Relaxed structures from a DFT study of a regular O atom near the interface of amorphous Al2O3 on β-Ga2O3(-201)

They can include metastable forms and reference structures, such as a clean host or a free molecule. Learned potentials proposed many of the starting structures, and made any amorphous part.

A reaction's end (Al48Ga60HO162, charge +1), relaxed in r2SCAN:
271
Lattice="10.5862 0 0 0.3246 10.5813 0 0 0 25.3893" pbc="T T T"
Al 0.462 9.929 0.031
Ga 5.972 8.676 0.128
Ga 3.681 6.653 0.22
Ga 9.88 2.251 0.349
Ga 7.83 0.139 0.423
Ga 1.692 4.232 0.441
O 3.38 4.852 0.823
O 5.449 6.939 0.791
O 7.605 9.072 1.041
O 0.986 2.669 1.088
O 0.4 5.512 1.074
O 4.765 9.948 1.105
O 9.592 0.466 1.182
O 3.883 1.908 1.238
O 6.207 4.014 1.157
O 8.389 6.131 1.163
O 6.652 1.429 1.264
O 2.612 7.688 1.285
O 10.489 8.488 1.311
O 1.85 10.426 1.316
O 8.817 3.382 1.411
Ga 6.461 5.879 2.02
Ga 4.343 3.757 2.085
Ga 2.08 1.598 2.23
Ga 1.041 7.182 2.242
Ga 8.694 8.02 2.186
Ga 3.215 9.272 2.164
Ga 5.072 0.789 2.416
Ga 7.273 2.894 2.478
Ga 9.386 4.942 2.476
Ga 10.845 10.11 2.63
O 4.943 5.304 3.131
O 2.768 3.205 3.168
O 7.125 7.355 3.161
O 3.32 0.383 3.298
O 5.508 2.523 3.333
O 9.897 6.713 3.259
O 7.668 4.635 3.355
O 2.072 6.03 3.432
O 4.287 8.188 3.421
O 1.492 8.829 3.408
O 0.633 1.073 3.493
O 9.263 9.443 3.46
O 6.456 10.256 3.515
O 8.326 1.766 3.604
O 10.522 3.929 3.576
Ga 3.786 6.494 3.949
Ga 5.99 8.533 4.009
Ga 10.012 2.262 4.146
Ga 1.663 4.355 4.067
Ga 7.797 0.099 4.152
Ga 3.195 0.526 5.149
Ga 9.754 6.888 5.125
Ga 5.379 2.654 5.186
Ga 7.559 4.775 5.199
Ga 1.383 8.957 5.244
O 4.893 0.969 5.726
O 9.261 5.217 5.735
O 7.071 3.093 5.759
O 0.845 7.287 5.75
O 3.063 9.444 5.762
O 4.223 3.846 5.936
O 1.491 4.491 5.936
O 6.41 5.968 5.943
O 3.664 6.612 5.863
O 8.61 8.063 5.946
O 5.862 8.718 5.897
O 7.69 0.268 5.997
O 2.065 1.718 5.968
O 9.872 2.395 5.998
O 10.797 10.171 5.984
Ga 4.849 5.391 6.928
Ga 1.9 6.238 6.949
Ga 7.052 7.5 6.945
Ga 4.101 8.357 6.933
Ga 0.507 1.139 6.977
Ga 8.109 2.033 7.005
Ga 2.682 3.257 6.965
Ga 10.292 4.149 6.978
Ga 9.235 9.594 6.977
Ga 6.257 10.49 6.967
O 9.322 0.785 8.004
O 6.555 1.448 8.015
O 0.92 2.905 7.993
O 8.736 3.576 8.022
O 3.104 5.029 7.981
O 0.353 5.659 8.014
O 5.278 7.132 7.968
O 2.533 7.781 7.964
O 7.462 9.24 7.985
O 4.722 9.893 7.987
O 1.533 0.082 8.239
O 3.717 2.203 8.215
O 5.88 4.334 8.208
O 8.081 6.445 8.212
O 10.268 8.539 8.226
Ga 3.243 0.511 8.752
Ga 5.404 2.654 8.774
Ga 7.568 4.778 8.764
Ga 9.78 6.859 8.777
Ga 1.386 8.966 8.763
Ga 9.206 0.908 9.848
Ga 0.802 3.048 9.839
Ga 2.975 5.168 9.84
Ga 5.164 7.273 9.824
Ga 7.346 9.38 9.838
O 2.49 3.489 10.415
O 4.662 5.609 10.43
O 6.852 7.706 10.418
O 9.032 9.82 10.427
O 0.288 1.391 10.454
O 5.864 0.005 10.609
O 3.121 0.653 10.622
O 5.3 2.787 10.646
O 10.23 4.231 10.649
O 7.466 4.908 10.644
O 4.002 8.455 10.613
O 1.252 9.103 10.632
O 8.059 2.106 10.656
O 1.826 6.349 10.664
O 9.666 6.999 10.651
Ga 1.365 0.28 11.61
Ga 6.476 1.533 11.637
Ga 3.538 2.423 11.647
Ga 8.653 3.678 11.578
Ga 4.644 9.992 11.614
Ga 5.687 4.55 11.676
Ga 0.264 5.78 11.672
Ga 7.883 6.658 11.677
Ga 2.458 7.884 11.654
Ga 10.085 8.744 11.655
O 1.984 1.815 12.639
O 10.711 10.309 12.627
O 4.728 1.185 12.706
O 6.917 3.316 12.719
O 4.135 3.965 12.674
O 9.117 5.445 12.746
O 6.329 6.075 12.694
O 8.53 8.182 12.67
O 2.873 9.621 12.665
O 0.683 7.554 12.786
O 5.682 8.928 12.831
O 7.514 0.469 12.854
O 1.291 4.697 12.868
O 3.461 6.861 12.947
O 9.643 2.677 12.979
Ga 9.218 0.887 13.358
Ga 0.863 3.012 13.405
Ga 7.365 9.362 13.416
Ga 2.971 5.167 13.454
Ga 5.165 7.282 13.452
H 9.027 3.365 14.052
Al 2.79 9.738 14.434
Al 4.649 1.214 14.506
Al 6.758 3.408 14.492
Al 9.134 5.623 14.537
Al 0.575 7.668 14.6
O 8.575 3.864 14.875
O 4.442 10.163 14.935
O 6.271 1.782 14.989
O 10.76 6 15.11
O 1.297 0.256 15.153
O 9.105 0.998 15.197
O 0.733 2.91 15.237
O 5.645 4.58 15.22
O 2.171 8.246 15.165
O 2.862 5.055 15.265
O 7.991 6.702 15.309
O 5.318 7.402 15.301
O 7.268 9.51 15.259
O 3.522 2.324 15.351
O 9.985 8.771 15.401
Al 1.882 1.715 16.019
Al 6.415 6.133 15.959
Al 7.294 0.706 16.122
Al 4.043 3.915 16.114
Al 5.553 9.075 16.156
Al 10.52 10.355 16.177
Al 9.704 2.678 16.309
Al 8.456 8.323 16.442
Al 1.355 5.166 16.451
O 5.639 0.145 17.047
O 7.977 2.353 16.981
Al 2.349 8.309 16.976
O 0.113 1.363 17.158
O 10.458 4.174 17.19
O 8.704 10.237 17.248
O 1.5 6.783 17.339
O 6.734 8.065 17.329
O 3.954 9.056 17.257
O 2.638 4.167 17.432
O 6.977 5.242 17.366
O 1.044 9.459 17.454
O 2.611 1.037 17.554
O 5.095 3.537 17.661
O 9.31 7.205 17.7
Al 4.1 0.142 17.926
Al 6.982 3.416 18.087
Al 1.094 0.414 18.31
Al 8.233 5.938 18.372
Al 3.805 4.108 18.733
Al 0.333 7.422 18.7
Al 7.784 0.489 18.862
Al 10.217 4.098 18.942
O 8.464 4.245 18.997
O 6.638 1.896 19.129
Al 6.612 8.242 19.12
O 10.697 5.743 19.556
O 2.097 7.894 19.615
O 4.382 0.431 19.668
O 4.17 5.556 19.658
O 7.478 6.785 19.721
O 4.912 8.328 19.712
O 7.537 9.596 19.721
O 9.145 0.668 19.903
O 0.471 2.857 19.855
O 10.298 8.575 19.929
O 1.174 0.154 19.973
O 3.488 2.92 19.997
Al 3.598 7.165 20.127
Al 5.229 2.054 20.272
Al 1.943 3.053 20.828
Al 4.415 9.702 20.804
Al 10.53 1.257 20.92
Al 1.229 9.085 20.87
Al 9.06 9.579 20.894
O 5.821 3.706 20.95
Al 5.032 5.283 21.337
Al 0.328 5.813 21.312
Al 7.986 6.478 21.402
O 1.667 4.649 21.667
O 9.245 5.223 21.836
O 4.085 6.843 21.806
O 2.917 9.407 21.773
O 8.646 8.013 21.934
O 10.602 10.221 21.933
O 5.412 1.46 21.966
O 1.57 1.81 21.961
O 0.91 7.319 22.001
O 6.406 6.224 22.077
O 5.549 9.3 22.086
O 9.496 2.195 22.239
O 8.146 10.533 22.322
Al 6.162 0.052 22.753
Al 5.613 3.118 22.76
O 4.289 4.383 22.751
Al 5.483 7.627 22.835
Al 8.894 3.721 22.901
Al 9.258 0.635 23.227
Al 2.653 4.747 23.172
O 7.194 3.691 23.487
Al 3.104 9.397 23.567
Al 1.739 1.708 23.687
Al 0.981 7.359 23.739
Al 8.626 8.274 23.687
O 6.917 7.947 23.998
O 3.057 0.519 24.104
O 2.063 3.396 24.153
O 2.195 6.119 24.215
O 9.869 7.025 24.241
O 4.267 8.144 24.192
O 1.525 8.941 24.266
O 0.237 1.016 24.364
O 5.274 2.404 24.405
O 9.756 4.133 24.412
O 9.411 9.715 24.41
O 6.2 10.485 24.506
O 8.259 1.661 24.678
Al 4.49 0.961 25.148
Al 6.819 2.872 25.147
Al 9.583 5.644 25.3

A reaction's end (Al48Ga60HO162, charge +1), relaxed in r2SCAN:
271
Lattice="10.5862 0 0 0.3246 10.5813 0 0 0 25.3893" pbc="T T T"
Al 0.461 9.929 0.03
Ga 5.972 8.675 0.127
Ga 3.681 6.653 0.218
Ga 9.88 2.251 0.347
Ga 7.83 0.139 0.422
Ga 1.692 4.231 0.442
O 3.379 4.852 0.825
O 5.449 6.939 0.791
O 7.604 9.072 1.042
O 0.985 2.669 1.09
O 0.399 5.511 1.075
O 4.765 9.947 1.106
O 9.592 0.465 1.182
O 3.882 1.907 1.239
O 6.208 4.014 1.158
O 8.389 6.13 1.163
O 6.653 1.428 1.266
O 2.612 7.687 1.286
O 10.489 8.488 1.312
O 1.85 10.426 1.317
O 8.818 3.381 1.413
Ga 6.461 5.878 2.018
Ga 4.343 3.757 2.085
Ga 2.081 1.598 2.23
Ga 1.041 7.181 2.242
Ga 8.694 8.02 2.185
Ga 3.216 9.272 2.163
Ga 5.072 0.788 2.415
Ga 7.273 2.893 2.477
Ga 9.387 4.941 2.475
Ga 10.845 10.109 2.63
O 4.944 5.303 3.132
O 2.768 3.204 3.17
O 7.126 7.354 3.161
O 3.321 0.382 3.299
O 5.508 2.522 3.333
O 9.897 6.712 3.259
O 7.67 4.634 3.355
O 2.072 6.029 3.433
O 4.287 8.188 3.422
O 1.492 8.828 3.408
O 0.633 1.072 3.495
O 9.264 9.442 3.461
O 6.456 10.256 3.516
O 8.326 1.766 3.606
O 10.522 3.929 3.579
Ga 3.786 6.493 3.947
Ga 5.99 8.532 4.007
Ga 10.012 2.262 4.146
Ga 1.663 4.354 4.068
Ga 7.798 0.099 4.152
Ga 3.197 0.526 5.149
Ga 9.754 6.887 5.124
Ga 5.379 2.654 5.186
Ga 7.56 4.774 5.197
Ga 1.384 8.956 5.243
O 4.893 0.969 5.728
O 9.26 5.217 5.737
O 7.071 3.093 5.761
O 0.844 7.286 5.752
O 3.063 9.444 5.765
O 4.221 3.846 5.934
O 1.491 4.489 5.938
O 6.411 5.967 5.942
O 3.664 6.611 5.862
O 8.611 8.064 5.944
O 5.863 8.717 5.896
O 7.692 0.268 5.997
O 2.067 1.717 5.971
O 9.873 2.395 6
O 10.799 10.169 5.988
Ga 4.848 5.39 6.924
Ga 1.901 6.235 6.949
Ga 7.053 7.501 6.941
Ga 4.103 8.355 6.931
Ga 0.508 1.138 6.978
Ga 8.11 2.033 7.005
Ga 2.683 3.257 6.966
Ga 10.292 4.147 6.978
Ga 9.236 9.593 6.977
Ga 6.26 10.49 6.966
O 9.324 0.785 8.007
O 6.559 1.448 8.018
O 0.92 2.902 7.997
O 8.735 3.576 8.025
O 3.104 5.027 7.981
O 0.354 5.656 8.017
O 5.28 7.13 7.967
O 2.535 7.778 7.963
O 7.464 9.24 7.985
O 4.725 9.891 7.985
O 1.532 0.084 8.245
O 3.72 2.202 8.216
O 5.876 4.332 8.203
O 8.082 6.448 8.208
O 10.268 8.537 8.227
Ga 3.246 0.509 8.747
Ga 5.407 2.652 8.775
Ga 7.563 4.784 8.75
Ga 9.781 6.856 8.776
Ga 1.388 8.963 8.758
Ga 9.21 0.906 9.85
Ga 0.805 3.045 9.842
Ga 2.977 5.165 9.84
Ga 5.168 7.269 9.824
Ga 7.35 9.379 9.838
O 2.494 3.485 10.414
O 4.663 5.607 10.431
O 6.856 7.706 10.418
O 9.038 9.817 10.426
O 0.288 1.392 10.47
O 5.872 0.006 10.611
O 3.128 0.649 10.617
O 5.311 2.787 10.648
O 7.455 4.919 10.63
O 4.006 8.453 10.609
O 1.256 9.096 10.627
O 8.074 2.106 10.672
O 10.232 4.218 10.666
O 1.825 6.344 10.665
O 9.665 6.99 10.652
Ga 1.378 0.268 11.599
Ga 6.484 1.534 11.646
Ga 3.552 2.419 11.638
Ga 8.628 3.707 11.56
Ga 10.089 8.731 11.646
Ga 4.65 9.989 11.613
Ga 5.687 4.55 11.686
Ga 0.264 5.777 11.683
Ga 7.882 6.659 11.685
Ga 2.463 7.879 11.651
O 1.998 1.804 12.629
O 10.725 10.294 12.619
O 4.738 1.185 12.705
O 6.944 3.316 12.723
O 4.135 3.963 12.669
O 9.114 5.42 12.749
O 6.329 6.075 12.692
O 8.534 8.181 12.668
O 2.877 9.618 12.661
O 0.681 7.543 12.782
O 5.683 8.922 12.828
O 7.521 0.454 12.85
O 1.306 4.693 12.865
O 3.466 6.864 12.945
O 9.662 2.659 13.008
Ga 9.221 0.821 13.379
Ga 0.935 3.012 13.429
Ga 7.362 9.35 13.421
Ga 2.985 5.173 13.457
Ga 5.167 7.28 13.459
H 9.209 3.153 13.819
Al 2.788 9.74 14.434
Al 4.658 1.215 14.509
Al 6.834 3.399 14.521
Al 9.135 5.55 14.566
Al 0.565 7.657 14.601
O 8.595 3.84 14.936
O 4.446 10.159 14.931
O 6.285 1.772 14.986
O 1.296 0.263 15.145
O 10.766 5.986 15.107
O 9.098 0.991 15.195
O 0.746 2.922 15.239
O 5.664 4.558 15.213
O 2.163 8.247 15.161
O 3.521 2.318 15.35
O 2.876 5.054 15.264
O 8.002 6.684 15.307
O 5.326 7.39 15.305
O 7.266 9.501 15.26
O 9.982 8.77 15.399
Al 6.424 6.107 15.947
Al 1.871 1.714 16.031
Al 7.286 0.696 16.13
Al 4.056 3.906 16.108
Al 5.553 9.066 16.16
Al 10.504 10.357 16.193
Al 9.666 2.72 16.277
Al 8.456 8.306 16.437
Al 1.357 5.165 16.451
O 5.636 0.141 17.049
O 7.966 2.324 17.005
Al 2.341 8.315 16.973
O 0.109 1.379 17.143
O 10.462 4.181 17.191
O 8.71 10.23 17.246
O 1.498 6.786 17.338
O 6.739 8.07 17.332
O 3.95 9.055 17.254
O 2.64 4.165 17.428
O 6.961 5.242 17.38
O 1.04 9.469 17.454
O 2.607 1.037 17.559
O 5.093 3.526 17.661
O 9.31 7.197 17.701
Al 4.095 0.139 17.928
Al 6.976 3.41 18.093
Al 1.081 0.429 18.31
Al 8.227 5.934 18.373
Al 3.804 4.106 18.73
Al 0.331 7.416 18.702
Al 7.786 0.5 18.857
Al 10.218 4.095 18.938
O 8.464 4.241 18.995
O 6.631 1.896 19.143
Al 6.616 8.246 19.12
O 10.699 5.739 19.558
O 2.097 7.894 19.615
O 4.378 0.43 19.67
O 4.169 5.553 19.657
O 7.48 6.787 19.723
O 4.914 8.328 19.709
O 7.54 9.602 19.718
O 9.148 0.671 19.899
O 0.472 2.856 19.854
O 10.298 8.575 19.928
O 1.172 0.156 19.972
O 3.486 2.921 19.997
Al 3.6 7.164 20.121
Al 5.223 2.053 20.277
Al 1.943 3.053 20.828
Al 4.413 9.7 20.804
Al 10.53 1.258 20.92
Al 1.229 9.086 20.866
Al 9.059 9.581 20.89
O 5.818 3.706 20.955
Al 5.03 5.284 21.337
Al 0.327 5.811 21.312
Al 7.986 6.479 21.403
O 1.665 4.647 21.669
O 9.243 5.223 21.838
O 4.086 6.845 21.803
O 2.915 9.408 21.773
O 8.646 8.015 21.934
O 10.601 10.222 21.932
O 5.406 1.46 21.971
O 1.57 1.81 21.962
O 0.909 7.317 22.001
O 6.405 6.224 22.078
O 5.547 9.3 22.086
O 9.496 2.196 22.239
O 8.145 10.535 22.321
Al 6.161 0.053 22.752
Al 5.611 3.12 22.761
O 4.289 4.387 22.755
Al 5.482 7.627 22.833
Al 8.893 3.722 22.901
Al 9.257 0.635 23.225
Al 2.651 4.746 23.173
O 7.194 3.692 23.488
Al 3.103 9.397 23.565
Al 1.738 1.707 23.687
Al 0.98 7.359 23.739
Al 8.625 8.275 23.686
O 6.916 7.947 23.998
O 3.056 0.518 24.105
O 2.063 3.395 24.155
O 2.194 6.119 24.217
O 9.868 7.026 24.242
O 4.266 8.143 24.192
O 1.524 8.941 24.267
O 0.236 1.016 24.364
O 5.273 2.406 24.407
O 9.756 4.132 24.413
O 9.41 9.715 24.41
O 6.199 10.485 24.506
O 8.259 1.662 24.679
Al 4.49 0.962 25.148
Al 6.82 2.873 25.146
Al 9.583 5.645 25.299

A reaction's end (Al48Ga60HO162, charge +1), relaxed in HSE06:
271
Lattice="10.5862 0 0 0.3246 10.5813 0 0 0 25.3893" pbc="T T T"
Al 0.462 9.933 0.028
Ga 5.97 8.684 0.116
Ga 3.674 6.658 0.218
Ga 7.834 0.145 0.425
Ga 9.875 2.254 0.351
Ga 1.685 4.236 0.434
O 3.372 4.856 0.815
O 5.445 6.945 0.774
O 7.604 9.078 1.027
O 0.986 2.67 1.075
O 0.397 5.515 1.068
O 4.762 9.954 1.103
O 9.593 0.468 1.175
O 3.883 1.91 1.236
O 6.205 4.015 1.154
O 8.391 6.133 1.164
O 6.65 1.434 1.258
O 2.611 7.691 1.291
O 10.487 8.494 1.315
O 1.845 10.428 1.319
O 8.817 3.385 1.415
Ga 6.452 5.889 2.009
Ga 4.337 3.764 2.077
Ga 2.073 1.604 2.228
Ga 1.036 7.191 2.244
Ga 8.689 8.029 2.182
Ga 3.213 9.279 2.157
Ga 5.066 0.796 2.411
Ga 7.267 2.902 2.472
Ga 9.377 4.949 2.473
Ga 10.842 10.112 2.626
O 4.933 5.316 3.113
O 7.114 7.367 3.144
O 2.758 3.216 3.154
O 3.314 0.391 3.296
O 5.503 2.528 3.33
O 9.891 6.718 3.26
O 7.664 4.64 3.355
O 2.069 6.035 3.432
O 4.283 8.193 3.42
O 1.482 8.835 3.41
O 9.252 9.457 3.448
O 0.619 1.083 3.481
O 6.45 10.262 3.511
O 8.318 1.774 3.604
O 10.517 3.935 3.574
Ga 3.781 6.5 3.945
Ga 5.984 8.541 4.003
Ga 7.79 0.108 4.15
Ga 10.003 2.27 4.143
Ga 1.655 4.361 4.062
Ga 3.198 0.522 5.149
Ga 9.758 6.883 5.127
Ga 5.382 2.65 5.185
Ga 7.562 4.771 5.199
Ga 1.384 8.954 5.245
O 4.894 0.967 5.72
O 9.262 5.213 5.731
O 0.848 7.284 5.747
O 7.072 3.091 5.755
O 3.065 9.44 5.756
O 4.231 3.838 5.948
O 1.497 4.486 5.933
O 3.669 6.606 5.86
O 5.866 8.712 5.893
O 7.691 0.263 5.995
O 2.071 1.709 5.977
O 9.875 2.392 5.997
O 6.418 5.959 5.956
O 8.618 8.056 5.955
O 10.803 10.163 5.996
Ga 4.85 5.388 6.929
Ga 1.901 6.236 6.949
Ga 7.054 7.499 6.944
Ga 4.101 8.355 6.932
Ga 0.508 1.137 6.978
Ga 8.108 2.032 7.006
Ga 2.682 3.255 6.964
Ga 10.291 4.146 6.978
Ga 9.235 9.592 6.977
Ga 6.257 10.49 6.967
O 9.318 0.787 8.006
O 6.548 1.453 8.005
O 0.918 2.906 7.994
O 8.73 3.58 8.013
O 3.101 5.031 7.984
O 0.347 5.664 8.004
O 5.275 7.135 7.97
O 2.527 7.785 7.954
O 7.459 9.241 7.987
O 4.716 9.898 7.976
O 1.534 0.08 8.242
O 3.716 2.201 8.22
O 5.88 4.332 8.214
O 8.081 6.444 8.218
O 10.268 8.537 8.23
Ga 3.241 0.511 8.753
Ga 5.401 2.653 8.775
Ga 7.567 4.779 8.764
Ga 9.779 6.859 8.777
Ga 1.384 8.966 8.764
Ga 0.807 3.04 9.841
Ga 2.98 5.16 9.844
Ga 5.169 7.265 9.826
Ga 7.351 9.372 9.841
Ga 9.21 0.9 9.851
O 0.294 1.381 10.447
O 2.494 3.482 10.414
O 4.666 5.602 10.427
O 6.855 7.7 10.416
O 9.036 9.813 10.425
O 3.127 0.642 10.625
O 5.305 2.777 10.648
O 7.475 4.898 10.646
O 4.012 8.441 10.628
O 1.26 9.093 10.634
O 6.197 10.573 10.623
O 8.066 2.093 10.668
O 10.238 4.218 10.66
O 1.836 6.337 10.681
O 9.674 6.991 10.653
Ga 1.367 0.274 11.613
Ga 6.479 1.526 11.642
Ga 8.657 3.668 11.579
Ga 4.647 9.985 11.619
Ga 3.54 2.417 11.652
Ga 5.689 4.545 11.678
Ga 0.267 5.772 11.677
Ga 7.886 6.653 11.679
Ga 2.462 7.877 11.662
Ga 10.089 8.739 11.659
O 1.979 1.815 12.632
O 10.706 10.312 12.618
O 4.728 1.184 12.713
O 6.915 3.314 12.722
O 4.132 3.966 12.666
O 9.121 5.447 12.749
O 6.328 6.074 12.686
O 8.527 8.184 12.663
O 2.874 9.617 12.669
O 0.682 7.555 12.793
O 5.684 8.924 12.841
O 7.516 0.465 12.863
O 1.29 4.69 12.877
O 9.644 2.671 12.98
O 3.465 6.854 12.959
Ga 9.218 0.888 13.361
Ga 0.859 3.005 13.406
Ga 7.367 9.36 13.419
Ga 2.97 5.161 13.457
Ga 5.168 7.277 13.454
H 9.014 3.381 14.064
Al 2.794 9.731 14.437
Al 4.654 1.209 14.513
Al 6.754 3.407 14.494
Al 9.139 5.627 14.537
Al 0.576 7.667 14.607
O 8.568 3.872 14.87
O 4.443 10.16 14.939
O 6.274 1.78 14.995
O 10.762 6 15.115
O 1.3 0.243 15.156
O 9.11 0.99 15.201
O 0.733 2.886 15.237
O 5.648 4.577 15.228
O 2.17 8.243 15.171
O 2.86 5.039 15.266
O 7.998 6.7 15.314
O 5.332 7.399 15.302
O 7.273 9.507 15.263
O 3.527 2.317 15.363
O 9.986 8.768 15.41
Al 1.885 1.699 16.017
Al 6.423 6.131 15.96
Al 7.301 0.702 16.123
Al 4.043 3.911 16.126
Al 5.561 9.071 16.158
Al 10.525 10.35 16.179
Al 9.719 2.665 16.317
Al 8.457 8.325 16.45
Al 1.367 5.168 16.46
O 5.639 0.138 17.045
O 7.987 2.355 16.976
Al 2.348 8.31 16.979
O 0.118 1.351 17.161
O 10.479 4.162 17.191
O 1.501 6.786 17.343
O 6.74 8.064 17.333
O 3.956 9.051 17.255
O 8.701 10.239 17.253
O 2.658 4.185 17.441
O 6.978 5.245 17.368
O 1.045 9.455 17.457
O 2.611 1.025 17.553
O 5.102 3.543 17.669
O 9.31 7.208 17.707
Al 4.102 0.133 17.922
Al 6.989 3.417 18.08
Al 1.097 0.407 18.31
Al 8.23 5.944 18.373
Al 3.817 4.116 18.744
Al 0.335 7.422 18.704
Al 7.782 0.488 18.866
Al 10.219 4.104 18.94
O 8.469 4.251 18.984
O 6.642 1.9 19.125
Al 6.616 8.244 19.122
O 10.693 5.746 19.558
O 2.102 7.897 19.616
O 4.383 0.433 19.663
O 4.171 5.563 19.669
O 7.477 6.786 19.723
O 4.915 8.333 19.71
O 7.541 9.595 19.722
O 9.138 0.666 19.911
O 0.464 2.863 19.858
O 10.305 8.578 19.93
O 1.168 0.16 19.973
O 3.484 2.925 19.997
Al 3.602 7.172 20.134
Al 5.231 2.058 20.269
Al 1.937 3.057 20.826
Al 4.417 9.707 20.8
Al 10.524 1.259 20.923
Al 1.231 9.089 20.865
Al 9.065 9.581 20.894
O 5.812 3.708 20.952
Al 5.029 5.288 21.343
Al 0.321 5.813 21.313
Al 7.985 6.479 21.404
O 1.663 4.652 21.663
O 9.239 5.221 21.835
O 4.091 6.85 21.808
O 2.919 9.409 21.766
O 8.651 8.011 21.928
O 10.602 10.223 21.931
O 5.423 1.461 21.959
O 1.562 1.816 21.959
O 0.909 7.315 22.001
O 6.405 6.229 22.077
O 5.545 9.308 22.082
O 9.49 2.193 22.243
O 8.148 10.52 22.332
Al 6.162 0.054 22.753
Al 5.608 3.118 22.756
O 4.284 4.386 22.75
Al 5.483 7.637 22.829
Al 8.887 3.719 22.906
Al 9.26 0.635 23.228
Al 2.648 4.752 23.166
O 7.187 3.684 23.485
Al 3.104 9.402 23.56
Al 1.731 1.714 23.683
Al 0.979 7.364 23.736
Al 8.626 8.289 23.676
O 6.917 7.961 23.986
O 3.05 0.525 24.098
O 2.052 3.404 24.145
O 2.196 6.126 24.209
O 9.866 7.034 24.238
O 4.267 8.152 24.186
O 1.527 8.944 24.264
O 0.234 1.02 24.362
O 5.268 2.403 24.399
O 9.741 4.143 24.413
O 9.416 9.719 24.409
O 6.188 10.488 24.501
O 8.258 1.664 24.681
Al 4.484 0.963 25.145
Al 6.812 2.866 25.144
Al 9.581 5.654 25.298
